Relaxed structures from a DFT study of randomly placed Al atoms on Rh sites in Rh (Fm-3m); 2.9 per 100 lattice sites

They can include metastable forms, forms that only their symmetry keeps from distorting, and reference structures, such as a clean host or a free molecule. Many lattices were held, and may come from another functional. Learned potentials proposed many of the starting structures, and made any amorphous part.

A periodic cell (6 Al and 202 Rh atoms), relaxed in PBEsol with the lattice free:
208
Lattice="3.777 -9.4391 9.4395 3.7743 -7.5592 -11.3342 13.2007 5.6595 0.0035" pbc="T T T"
Rh 5.689 -7.566 -9.456
Rh 7.534 -5.665 -9.42
Rh 11.325 -5.668 -9.449
Rh 9.436 -3.781 -9.44
Rh 13.202 -3.784 -9.446
Rh 16.995 -3.792 -9.444
Rh 15.095 -1.91 -9.442
Rh 7.553 -7.559 -7.554
Rh 11.322 -7.561 -7.554
Rh 5.673 -5.674 -7.568
Rh 9.437 -5.671 -7.554
Rh 13.206 -5.672 -7.56
Rh 16.98 -5.685 -7.558
Rh 11.321 -3.779 -7.554
Rh 15.102 -3.804 -7.576
Rh 5.654 -9.45 -7.549
Rh 9.433 -9.453 -7.55
Rh 3.773 -7.559 -7.547
Rh 7.548 -3.77 -7.543
Rh 13.208 -1.899 -7.55
Rh 15.084 -0.013 -7.548
Rh 5.668 -11.341 -5.663
Rh 9.432 -11.333 -5.671
Rh 7.55 -9.444 -5.675
Rh 11.33 -9.445 -5.662
Rh 5.657 -7.563 -5.671
Rh 9.433 -7.557 -5.667
Rh 13.202 -7.558 -5.674
Rh 16.978 -7.564 -5.673
Rh 3.777 -5.678 -5.678
Rh 7.543 -5.661 -5.656
Rh 11.312 -5.67 -5.658
Rh 15.09 -5.673 -5.674
Rh 1.887 -3.783 -5.668
Rh 5.654 -3.78 -5.665
Rh 9.435 -3.781 -5.664
Rh 13.209 -3.782 -5.675
Rh 16.967 -3.789 -5.658
Rh 7.554 -1.903 -5.688
Rh 11.319 -1.895 -5.663
Rh 15.093 -1.884 -5.657
Rh 13.201 -0.006 -5.662
Rh 9.434 -13.22 -3.782
Rh 7.538 -11.329 -3.789
Rh 11.315 -11.33 -3.778
Rh 15.094 -11.338 -3.784
Rh 5.668 -9.455 -3.781
Rh 9.441 -9.45 -3.783
Rh 13.2 -9.45 -3.782
Rh 16.979 -9.453 -3.778
Rh 3.776 -7.551 -3.771
Rh 7.549 -7.561 -3.784
Rh 11.322 -7.558 -3.773
Rh 15.09 -7.564 -3.785
Rh 18.865 -7.572 -3.774
Rh 5.655 -5.666 -3.781
Rh 9.445 -5.665 -3.779
Rh 13.208 -5.668 -3.782
Rh 16.977 -5.678 -3.779
Rh 3.77 -3.795 -3.787
Rh 7.541 -3.781 -3.78
Rh 11.311 -3.787 -3.774
Rh 15.095 -3.776 -3.784
Rh 5.67 -1.889 -3.787
Rh 9.424 -1.893 -3.774
Rh 13.209 -1.896 -3.781
Rh 7.543 -0.001 -3.789
Rh 11.318 -0.01 -3.772
Al 15.085 -0.012 -3.782
Rh 13.201 1.877 -3.775
Rh 9.431 -15.095 -1.895
Rh 7.541 -13.209 -1.891
Rh 11.325 -13.226 -1.892
Rh 15.102 -13.207 -1.896
Rh 5.664 -11.34 -1.891
Rh 9.431 -11.335 -1.893
Rh 13.204 -11.337 -1.893
Rh 16.981 -11.343 -1.891
Rh 18.868 -9.455 -1.886
Rh 7.552 -9.448 -1.892
Rh 11.319 -9.441 -1.885
Rh 15.09 -9.447 -1.895
Rh 5.667 -7.56 -1.892
Rh 9.429 -7.553 -1.891
Rh 13.207 -7.557 -1.889
Rh 16.978 -7.566 -1.889
Rh 3.77 -5.672 -1.902
Rh 7.551 -5.677 -1.892
Rh 11.32 -5.67 -1.888
Rh 15.093 -5.671 -1.893
Rh 1.889 -3.786 -1.889
Rh 5.656 -3.779 -1.888
Rh 9.425 -3.777 -1.887
Rh 13.205 -3.781 -1.891
Rh 16.98 -3.785 -1.889
Al 3.782 -1.928 -1.94
Rh 7.532 -1.879 -1.888
Rh 11.326 -1.907 -1.894
Rh 15.085 -1.896 -1.888
Rh 5.642 -0.008 -1.891
Rh 9.423 -0.009 -1.884
Rh 13.195 -0.015 -1.887
Rh 11.311 1.881 -1.881
Rh 13.214 3.766 -1.882
Rh 7.552 -15.107 -0.002
Rh 9.431 -13.216 -0.002
Rh 7.547 -11.329 -0.001
Rh 11.32 -11.335 -0.004
Rh 15.087 -11.316 0.006
Rh 16.982 -9.45 0
Rh 5.661 -9.446 -0.003
Rh 9.436 -9.447 -0.002
Rh 13.21 -9.448 0.001
Rh 3.78 -7.554 -0.006
Rh 7.555 -7.564 -0.005
Rh 11.318 -7.553 -0.002
Rh 15.09 -7.557 -0.006
Rh 18.865 -7.567 0.007
Rh 5.673 -5.669 0.005
Rh 9.431 -5.659 -0.002
Rh 13.208 -5.668 -0.001
Rh 16.981 -5.676 -0.005
Rh 3.771 -3.808 -0.007
Rh 7.537 -3.777 -0.001
Rh 11.316 -3.778 -0.001
Rh 15.093 -3.793 0.004
Rh 1.959 -1.855 0.002
Rh 5.594 -1.862 0.001
Rh 9.419 -1.887 0.003
Rh 13.201 -1.901 0
Rh 0.025 -0.006 0
Rh 7.518 -0.004 0.001
Rh 11.306 -0.002 0.014
Rh 15.078 -0.011 -0.005
Al 3.777 0.094 0.001
Rh 5.669 1.907 0.008
Rh 9.423 1.888 0.002
Rh 13.199 1.88 0.006
Rh 11.325 3.773 0
Rh 7.55 -13.222 1.888
Rh 5.661 -11.323 1.879
Rh 9.43 -11.332 1.888
Rh 13.204 -11.331 1.889
Rh 7.55 -9.443 1.887
Rh 11.318 -9.438 1.886
Rh 15.082 -9.448 1.878
Rh 5.669 -7.558 1.89
Rh 13.205 -7.555 1.889
Rh 16.972 -7.562 1.892
Rh 9.432 -7.547 1.886
Rh 3.773 -5.67 1.889
Rh 7.549 -5.676 1.882
Rh 11.323 -5.665 1.887
Rh 15.096 -5.668 1.887
Rh 1.883 -3.78 1.88
Rh 5.656 -3.777 1.886
Rh 9.432 -3.776 1.887
Rh 13.207 -3.782 1.892
Rh 16.974 -3.777 1.886
Al 3.773 -1.933 1.939
Rh 7.519 -1.904 1.897
Rh 11.318 -1.886 1.893
Rh 15.094 -1.905 1.887
Rh 5.646 -0.001 1.885
Rh 9.43 -0.003 1.886
Rh 13.194 -0.01 1.89
Al 11.307 1.889 1.884
Rh 7.549 -11.331 3.779
Rh 5.659 -9.446 3.774
Rh 9.437 -9.439 3.774
Rh 13.209 -9.441 3.781
Rh 11.322 -7.552 3.779
Rh 15.097 -7.558 3.767
Rh 3.779 -7.548 3.771
Rh 7.543 -7.547 3.764
Rh 5.658 -5.663 3.777
Rh 9.436 -5.662 3.772
Rh 13.207 -5.669 3.781
Rh 16.972 -5.675 3.768
Rh 3.768 -3.788 3.784
Rh 7.545 -3.783 3.779
Rh 11.319 -3.771 3.771
Rh 15.095 -3.783 3.784
Rh 9.423 -1.889 3.774
Rh 13.203 -1.893 3.779
Rh 11.313 -0.003 3.779
Rh 15.089 -0.01 3.782
Rh 5.663 -11.345 5.658
Rh 7.552 -9.441 5.657
Rh 5.668 -7.557 5.665
Rh 9.436 -7.551 5.663
Rh 13.208 -7.555 5.673
Rh 3.778 -5.677 5.676
Rh 7.547 -5.656 5.653
Rh 11.32 -5.672 5.669
Rh 15.094 -5.658 5.677
Rh 9.434 -3.781 5.664
Rh 13.211 -3.787 5.665
Rh 16.982 -3.781 5.657
Rh 11.316 -1.903 5.67
Rh 15.088 -1.892 5.666
Rh 7.557 -7.552 7.545
Rh 15.108 -3.761 7.549
Rh 5.68 -9.447 7.551
Al 11.316 -7.565 7.561
Rh 3.776 -7.547 7.551
Rh 9.434 -5.668 7.55
Rh 13.201 -5.665 7.554

A periodic cell (6 Al and 202 Rh atoms), relaxed in PBEsol with the lattice free:
208
Lattice="3.7716 -7.5504 -11.3275 -11.3227 3.7763 -7.5549 7.5486 11.3304 -3.7771" pbc="T T T"
Rh -1.89 3.787 -20.774
Rh -0.002 5.67 -20.768
Rh -5.671 -1.879 -18.886
Rh -3.77 0.002 -18.883
Rh -1.886 1.894 -18.881
Rh -3.775 3.778 -18.882
Rh -0.001 3.776 -18.89
Rh -1.886 5.666 -18.887
Rh 1.874 5.675 -18.864
Rh -0.005 7.562 -18.881
Rh -5.666 -3.775 -16.995
Rh -7.554 -1.887 -16.996
Rh -3.778 -1.889 -16.99
Rh -5.661 0.003 -16.996
Rh -1.891 -0.006 -16.982
Rh -3.764 1.89 -17
Rh -0.006 1.891 -17
Rh 3.776 1.89 -16.991
Rh -1.883 3.786 -16.993
Rh 1.885 3.777 -16.993
Rh 5.653 3.78 -16.993
Rh -3.78 5.662 -16.996
Rh -0.001 5.669 -16.999
Rh 3.774 5.673 -16.992
Rh -1.898 7.556 -17.001
Rh 1.885 7.562 -16.991
Rh -0.004 9.444 -16.996
Rh -3.775 -3.778 -15.108
Rh -0.01 -3.772 -15.097
Rh -5.663 -1.885 -15.108
Rh -1.893 -1.878 -15.091
Rh 1.884 -1.893 -15.106
Rh -7.557 0.002 -15.12
Rh -3.772 0.002 -15.107
Rh 0.008 0.001 -15.114
Rh 3.771 -0.002 -15.103
Rh -5.658 1.885 -15.108
Rh -1.887 1.892 -15.101
Rh 1.885 1.894 -15.106
Rh 5.66 1.89 -15.102
Rh -3.778 3.787 -15.122
Rh -0.002 3.775 -15.105
Rh 3.775 3.781 -15.104
Rh 7.551 3.773 -15.105
Rh -1.879 5.666 -15.113
Rh 1.885 5.664 -15.111
Rh 5.663 5.667 -15.107
Rh -0.003 7.546 -15.104
Rh -3.776 7.554 -15.109
Rh 3.762 7.562 -15.098
Rh -1.883 9.443 -15.102
Rh 1.891 9.44 -15.122
Rh -0.011 -5.663 -13.208
Rh -1.886 -3.772 -13.225
Rh 1.888 -3.773 -13.218
Rh -3.781 -1.881 -13.209
Rh 0 -1.89 -13.216
Rh 3.775 -1.88 -13.21
Rh -9.432 0.004 -13.217
Rh -5.664 0.014 -13.23
Rh -1.891 -0.007 -13.214
Rh 1.88 0.001 -13.217
Rh 5.661 0.003 -13.214
Rh -7.539 1.885 -13.222
Rh -3.77 1.891 -13.22
Rh -0.005 1.891 -13.211
Rh 3.772 1.893 -13.216
Rh 7.545 1.89 -13.211
Rh -5.66 3.776 -13.221
Rh -1.896 3.767 -13.231
Rh 1.886 3.785 -13.218
Rh 5.67 3.77 -13.215
Rh 9.433 3.783 -13.216
Rh -3.771 5.667 -13.218
Rh 0.003 5.671 -13.217
Rh 3.77 5.671 -13.222
Rh 7.543 5.666 -13.215
Rh -5.66 7.551 -13.219
Rh -1.882 7.553 -13.215
Al 1.867 7.552 -13.199
Rh 5.646 7.555 -13.218
Rh -3.773 9.444 -13.227
Rh 0.003 9.447 -13.235
Rh -1.889 11.35 -13.238
Rh -9.438 1.91 -11.35
Al -1.877 9.501 -11.38
Rh 1.878 -5.658 -11.33
Rh 0.001 -3.778 -11.323
Rh 3.779 -3.779 -11.332
Rh -1.898 -1.886 -11.325
Rh 1.884 -1.89 -11.329
Rh 5.665 -1.886 -11.327
Rh -7.544 0.001 -11.331
Al -3.773 0.005 -11.334
Rh -0.008 0.002 -11.327
Rh 3.773 -0.006 -11.335
Rh -5.652 1.878 -11.32
Rh -1.886 1.887 -11.336
Rh 1.885 1.89 -11.324
Rh 5.652 1.891 -11.324
Rh -7.548 3.792 -11.333
Rh -3.778 3.77 -11.329
Rh 0.011 3.789 -11.325
Rh 3.769 3.786 -11.331
Rh 7.55 3.777 -11.32
Rh -5.66 5.667 -11.34
Rh -1.888 5.657 -11.336
Rh 1.881 5.656 -11.328
Rh 5.657 5.665 -11.331
Rh 9.428 5.672 -11.329
Rh 3.761 7.55 -11.324
Rh -3.737 7.569 -11.319
Rh -0.029 7.563 -11.311
Rh 7.536 7.564 -11.332
Rh -5.64 9.441 -11.325
Rh 1.863 9.448 -11.337
Rh -3.771 11.344 -11.341
Rh -0.002 11.335 -11.329
Rh -1.881 13.216 -11.33
Rh 3.778 1.888 -9.451
Rh -3.742 9.432 -9.458
Rh 1.892 -3.775 -9.435
Rh -3.777 -1.885 -9.438
Rh -0.005 -1.897 -9.449
Rh 3.771 -1.884 -9.44
Rh -5.669 -0.014 -9.448
Rh -1.891 0.003 -9.44
Rh 1.884 -0.002 -9.44
Rh 5.657 -0.001 -9.441
Rh -7.543 1.895 -9.449
Rh -3.775 1.889 -9.445
Rh -0.012 1.887 -9.433
Rh -9.434 3.779 -9.446
Rh -5.663 3.763 -9.437
Rh -1.888 3.785 -9.441
Rh 1.897 3.759 -9.423
Rh 5.657 3.779 -9.444
Rh -7.535 5.666 -9.434
Rh -3.772 5.656 -9.439
Rh -0.001 5.665 -9.441
Rh 3.772 5.668 -9.44
Rh 7.545 5.67 -9.44
Al -1.883 7.507 -9.406
Rh -5.639 7.554 -9.449
Rh 1.873 7.563 -9.449
Rh 5.663 7.56 -9.435
Rh -7.54 9.441 -9.445
Rh -0.032 9.431 -9.444
Rh 3.754 9.439 -9.446
Rh -1.881 11.329 -9.445
Rh 1.884 11.34 -9.437
Rh 0 13.227 -9.434
Rh -1.887 -1.891 -7.553
Rh 1.886 -1.883 -7.556
Rh -3.783 -0.002 -7.563
Rh 3.776 0 -7.551
Al -5.67 1.88 -7.553
Rh -1.896 1.889 -7.55
Rh 1.888 1.89 -7.553
Rh 5.657 1.891 -7.554
Rh -7.55 3.772 -7.554
Rh -5.663 5.66 -7.561
Rh 1.883 5.662 -7.554
Rh 5.655 5.665 -7.561
Rh -3.774 7.552 -7.554
Rh 3.771 7.552 -7.556
Rh 7.54 7.56 -7.559
Rh 5.659 9.447 -7.554
Rh -0.003 11.33 -7.557
Rh 3.778 11.329 -7.553
Rh 0 0.005 -7.542
Rh -3.776 3.778 -7.547
Rh -0.005 3.769 -7.548
Rh 3.778 3.779 -7.545
Rh -1.881 5.66 -7.543
Rh -0.007 7.543 -7.547
Rh 1.881 9.431 -7.541
Rh -1.886 9.452 -7.549
Rh 0.004 -1.879 -5.663
Rh -1.894 -0.002 -5.666
Rh 1.879 0.004 -5.669
Rh -3.773 1.884 -5.664
Al 0.003 1.887 -5.663
Rh 3.768 1.892 -5.668
Rh -5.658 3.777 -5.67
Rh 1.884 3.778 -5.665
Rh -3.784 5.664 -5.671
Rh 0.003 5.655 -5.661
Rh 3.786 5.673 -5.662
Rh 5.659 7.549 -5.663
Rh -1.891 7.551 -5.665
Rh 1.895 7.551 -5.66
Rh 3.772 9.446 -5.672
Rh 7.552 9.433 -5.661
Rh 5.662 11.332 -5.671
Rh -1.89 3.764 -5.649
Rh -0.004 0.008 -3.778
Rh -5.659 1.88 -3.788
Rh -1.881 1.891 -3.775
Rh 1.896 1.888 -3.776
Rh 0.008 3.774 -3.775
Rh 3.781 3.78 -3.775
Rh 1.893 5.664 -3.776
Rh 3.775 7.555 -3.78
Rh 5.651 9.451 -3.779
Rh -0.004 1.891 -1.901
Rh 1.893 3.778 -1.889
Rh -0.002 0 -0.005

A periodic cell (6 Al and 202 Rh atoms), relaxed in PBEsol with the lattice free:
208
Lattice="0.0006 7.5474 11.3257 -0.0014 -11.3208 7.5501 15.109 0.0017 -0.0003" pbc="T T T"
Rh 0.003 -0.003 0.002
Rh 11.326 -0.001 0.004
Al 3.821 -1.888 1.845
Rh 7.555 -1.89 1.893
Rh 11.334 -1.888 1.892
Rh 15.107 -1.883 1.875
Rh 1.894 -0.022 1.898
Rh 5.672 -0.005 1.885
Rh 9.443 0 1.887
Rh 13.224 -0.004 1.892
Rh 1.893 -5.655 3.773
Rh 5.675 -5.651 3.773
Rh 9.44 -5.666 3.781
Rh 13.208 -5.654 3.774
Rh 3.77 -3.757 3.77
Rh 7.549 -3.781 3.778
Rh 11.338 -3.78 3.774
Rh 15.102 -3.784 3.777
Al 1.837 -1.886 3.823
Rh 5.663 -1.888 3.78
Rh 9.448 -1.885 3.776
Al 13.225 -1.886 3.773
Rh 3.761 -0.025 3.761
Rh 7.551 0.008 3.775
Rh 11.339 0.006 3.776
Rh 15.102 0.013 3.781
Rh 1.899 1.883 3.773
Rh 5.676 1.876 3.774
Rh 9.437 1.894 3.774
Rh 13.205 1.884 3.778
Rh 1.892 -7.553 5.676
Rh 5.665 -7.547 5.66
Rh 9.433 -7.548 5.671
Rh 13.224 -7.546 5.663
Rh 0.001 -5.653 5.666
Rh 3.778 -5.659 5.675
Rh 7.548 -5.655 5.67
Rh 11.333 -5.657 5.671
Rh 1.881 -3.775 5.669
Rh 5.663 -3.768 5.663
Rh 9.449 -3.776 5.661
Rh 13.221 -3.755 5.667
Rh 3.78 -1.888 5.664
Rh 7.564 -1.886 5.669
Rh 11.331 -1.885 5.659
Rh 15.099 -1.885 5.682
Rh 1.882 -0.003 5.669
Rh 5.661 -0.002 5.663
Rh 9.447 0.004 5.662
Rh 13.222 -0.003 5.66
Rh 0.001 1.886 5.664
Rh 3.778 1.889 5.67
Rh 7.553 1.884 5.668
Rh 11.33 1.888 5.67
Rh 13.222 3.773 5.663
Rh 1.885 -9.447 7.535
Rh 9.444 -9.436 7.548
Rh 13.215 -9.428 7.546
Rh -0.001 -7.547 7.548
Rh 3.775 -7.547 7.541
Rh 7.557 -7.547 7.543
Rh 11.325 -7.547 7.548
Rh 5.671 -5.662 7.542
Rh 1.898 -1.878 7.548
Rh 5.667 1.89 7.545
Rh 9.444 1.892 7.547
Rh 0.001 3.78 7.547
Rh 3.78 3.777 7.546
Rh 7.555 3.778 7.547
Rh 5.668 -9.437 7.559
Rh 1.885 -5.657 7.573
Rh 9.443 -5.659 7.554
Rh 13.215 -5.661 7.55
Rh 0.001 -3.772 7.555
Rh 3.78 -3.777 7.555
Rh 7.558 -3.778 7.554
Rh 11.322 -3.773 7.552
Rh 5.672 -1.888 7.557
Rh 9.432 -1.886 7.554
Rh 13.21 -1.892 7.557
Rh 3.779 0.008 7.556
Rh 7.558 0.003 7.555
Rh 11.33 -0.001 7.55
Rh 15.102 0.002 7.552
Rh 1.883 1.889 7.56
Rh 13.223 1.897 7.554
Rh 11.331 3.782 7.55
Rh 3.773 -9.446 9.432
Rh 7.557 -9.426 9.426
Rh 11.332 -9.436 9.426
Rh 15.103 -9.434 9.433
Rh 5.66 -7.552 9.435
Rh 1.889 -7.547 9.435
Rh 9.437 -7.55 9.437
Rh 13.227 -7.549 9.433
Rh 0.004 -5.665 9.446
Rh 3.778 -5.665 9.446
Rh 7.548 -5.663 9.44
Rh 11.331 -5.666 9.441
Rh 1.887 -3.781 9.442
Rh 5.663 -3.778 9.438
Rh 9.443 -3.774 9.445
Rh 13.221 -3.784 9.429
Rh 3.774 -1.89 9.434
Rh 7.55 -1.889 9.431
Rh 11.336 -1.887 9.435
Rh 15.107 -1.888 9.438
Rh 1.895 0.009 9.433
Rh 5.669 0.005 9.437
Rh 9.434 0.002 9.431
Rh 13.218 0.009 9.444
Rh 3.787 1.883 9.431
Rh 7.552 1.893 9.44
Rh 11.327 1.887 9.437
Rh 15.107 1.892 9.443
Rh 1.887 3.762 9.439
Rh 5.669 3.773 9.439
Rh 9.446 3.77 9.437
Rh 13.218 3.772 9.431
Rh 3.77 5.661 9.444
Rh 7.568 5.662 9.428
Rh 11.336 5.662 9.446
Rh 15.105 5.665 9.431
Rh 0.002 -7.552 11.323
Rh 3.769 -7.561 11.325
Rh 7.548 -7.557 11.327
Rh 11.338 -7.554 11.325
Al 1.89 -5.656 11.335
Rh 5.655 -5.664 11.327
Rh 9.44 -5.667 11.322
Rh 13.229 -5.657 11.327
Rh -0.002 -3.776 11.327
Rh 3.78 -3.77 11.325
Rh 7.55 -3.769 11.323
Rh 11.334 -3.772 11.326
Rh 1.884 -1.892 11.328
Rh 5.681 -1.876 11.314
Rh 9.446 -1.889 11.324
Rh 13.208 -1.874 11.325
Rh -0.001 -0.004 11.323
Rh 3.775 0.001 11.327
Rh 7.556 -0.002 11.322
Rh 11.335 -0.002 11.325
Rh 1.884 1.896 11.321
Rh 5.664 1.887 11.331
Rh 9.449 1.888 11.324
Rh 13.22 1.881 11.324
Rh 0.003 3.772 11.333
Rh 3.787 3.771 11.317
Rh 7.552 3.775 11.324
Rh 11.33 3.774 11.328
Rh 1.897 5.659 11.322
Rh 5.674 5.662 11.315
Rh 9.433 5.662 11.314
Rh 13.218 5.664 11.318
Rh 1.886 -7.544 13.211
Rh 5.662 -7.543 13.213
Rh 9.443 -7.544 13.211
Rh 3.773 -5.656 13.208
Rh 7.555 -5.655 13.204
Rh 11.332 -5.656 13.212
Rh 15.105 -5.658 13.213
Rh 1.892 -3.778 13.21
Rh 5.66 -3.772 13.212
Rh 9.436 -3.779 13.211
Rh 13.227 -3.768 13.215
Rh 3.776 -1.883 13.212
Rh 7.554 -1.883 13.217
Rh 11.333 -1.88 13.214
Rh 15.105 -1.885 13.207
Rh 1.878 0.001 13.217
Rh 5.66 0.006 13.212
Rh 9.447 0.002 13.213
Al 13.228 0.011 13.213
Rh 3.77 1.9 13.216
Rh 7.567 1.878 13.206
Rh 11.331 1.886 13.208
Rh 15.103 1.882 13.212
Rh 1.91 3.823 13.231
Rh 5.669 3.775 13.207
Rh 9.436 3.782 13.213
Rh 13.226 3.77 13.212
Rh 1.888 -5.655 15.097
Rh 5.682 -5.666 15.112
Rh 9.441 -5.656 15.103
Rh 13.209 -5.665 15.118
Rh -0.002 -3.765 15.097
Rh 3.778 -3.774 15.099
Rh 7.55 -3.771 15.098
Rh 11.334 -3.767 15.1
Al 1.889 -1.891 15.087
Rh 5.656 -1.882 15.093
Rh 9.445 -1.881 15.099
Rh 13.23 -1.878 15.089
Rh 0.003 0.006 15.111
Rh 3.768 0.012 15.105
Rh 7.553 0.01 15.102
Rh 11.34 0.009 15.101
Rh 1.886 -3.761 16.981
Rh 5.664 -3.772 16.987
Rh 9.446 -3.765 16.981
Rh 13.22 -3.77 16.997
Rh 0 -1.887 16.981
Rh 3.775 -1.881 16.969
Rh 7.547 -1.89 16.986
Rh 11.333 -1.883 16.982
Rh 3.783 -3.773 18.866
Rh 7.553 -3.773 18.872
